Relaxed structures from a DFT study of a free-standing (100) film of 6 cation layers cut from brookite (Pbca) TiO2; indexed on a 9.2 × 5.4 × 5.1 Å cell, with 1 HF taken up on each face per 28 Å² cell

They can include metastable forms, forms that only their symmetry keeps from distorting, and reference structures, such as a clean host or a free molecule. Many lattices were held, and may come from another functional. Learned potentials proposed many of the starting structures, and made any amorphous part.

A film (2 F, 2 H, 24 O and 12 Ti atoms), relaxed in r2SCAN+rVV10:
40
Lattice="5.1229 0 0 0 5.4414 0 0 0 28" pbc="T T F"
H 2.482 2.953 7.033
F 2.488 4.715 7
O 0.268 0.888 7.257
O 2.831 2.079 7.297
Ti 1.778 0.532 8.115
Ti 4.391 1.938 8.428
O 3.513 0.729 9.348
O 0.984 1.898 9.396
O 4.188 3.521 9.479
O 1.579 4.646 9.521
Ti 0.676 3.289 10.561
Ti 3.207 4.805 10.659
O 2.358 3.314 11.539
O 4.887 4.836 11.552
O 2.358 0.594 11.891
O 4.911 2.119 11.895
Ti 0.687 0.535 12.823
Ti 3.269 2.148 12.829
O 4.156 0.805 13.918
O 1.593 1.905 13.917
O 3.485 3.525 14.081
O 0.925 4.625 14.083
Ti 1.831 3.256 15.177
Ti 4.371 4.869 15.171
O 0.16 3.315 16.109
O 2.729 4.84 16.105
O 2.754 2.116 16.448
O 0.16 0.594 16.461
Ti 4.434 2.085 17.342
Ti 1.842 0.57 17.438
O 3.453 0.802 18.521
O 0.938 1.926 18.479
O 1.535 4.619 18.603
O 4.129 3.451 18.652
Ti 3.25 4.661 19.572
Ti 0.741 3.255 19.885
O 2.25 3.612 20.744
O 4.811 4.801 20.703
H 0.038 0.233 20.967
F 0.034 1.995 21
